Relaxed crystal structures

BaS (Cmcm), relaxed in HSE06+D3:
{"group": "Cmcm", "cell": {"a": 4.023, "b": 11.752, "c": 4.861}, "sites": [["Ba", "4c", 0, 0.1184, 0.25], ["S", "4c", 0, 0.3787, 0.25]]}

BaO (Cmcm), relaxed in HSE06+D3:
{"group": "Cmcm", "cell": {"a": 3.638, "b": 11.358, "c": 3.926}, "sites": [["Ba", "4c", 0, 0.1303, 0.25], ["O", "4c", 0, 0.353, 0.25]]}

BN (P63/mmc), relaxed in HSE06+D3:
{"group": "P6_3/mmc", "cell": {"a": 2.489, "c": 6.674}, "sites": [["B", "2b", 0, 0, 0.25], ["N", "2c", "1/3", "2/3", 0.25]]}

PbO (Cmcm), relaxed in HSE06+D3:
{"group": "Cmcm", "cell": {"a": 3.647, "b": 11.138, "c": 4.26}, "sites": [["Pb", "4c", 0, 0.1449, 0.25], ["O", "4c", 0, 0.7648, 0.25]]}

PbO (Cmcm), relaxed in r2SCAN+rVV10:
{"group": "Cmcm", "cell": {"a": 3.683, "b": 11.636, "c": 4.245}, "sites": [["Pb", "4c", 0, 0.1481, 0.25], ["O", "4c", 0, 0.7632, 0.25]]}

RaS (Cmcm), relaxed in HSE06+D3:
{"group": "Cmcm", "cell": {"a": 4.116, "b": 12.031, "c": 5.031}, "sites": [["Ra", "4c", 0, 0.1179, 0.25], ["S", "4c", 0, 0.3797, 0.25]]}

MgTe (Cmcm), relaxed in HSE06+D3:
{"group": "Cmcm", "cell": {"a": 4.537, "b": 12.913, "c": 4.62}, "sites": [["Te", "4c", 0, 0.1257, 0.25], ["Mg", "4c", 0, 0.752, 0.25]]}

MgSe (P63/mmc), relaxed in HSE06+D3:
{"group": "P6_3/mmc", "cell": {"a": 4.433, "c": 5.511}, "sites": [["Mg", "2c", "1/3", "2/3", 0.25], ["Se", "2d", "1/3", "2/3", 0.75]]}

KCl (Cmcm), relaxed in HSE06+D3:
{"group": "Cmcm", "cell": {"a": 3.905, "b": 11.593, "c": 4.862}, "sites": [["K", "4c", 0, 0.1165, 0.25], ["Cl", "4c", 0, 0.3796, 0.25]]}
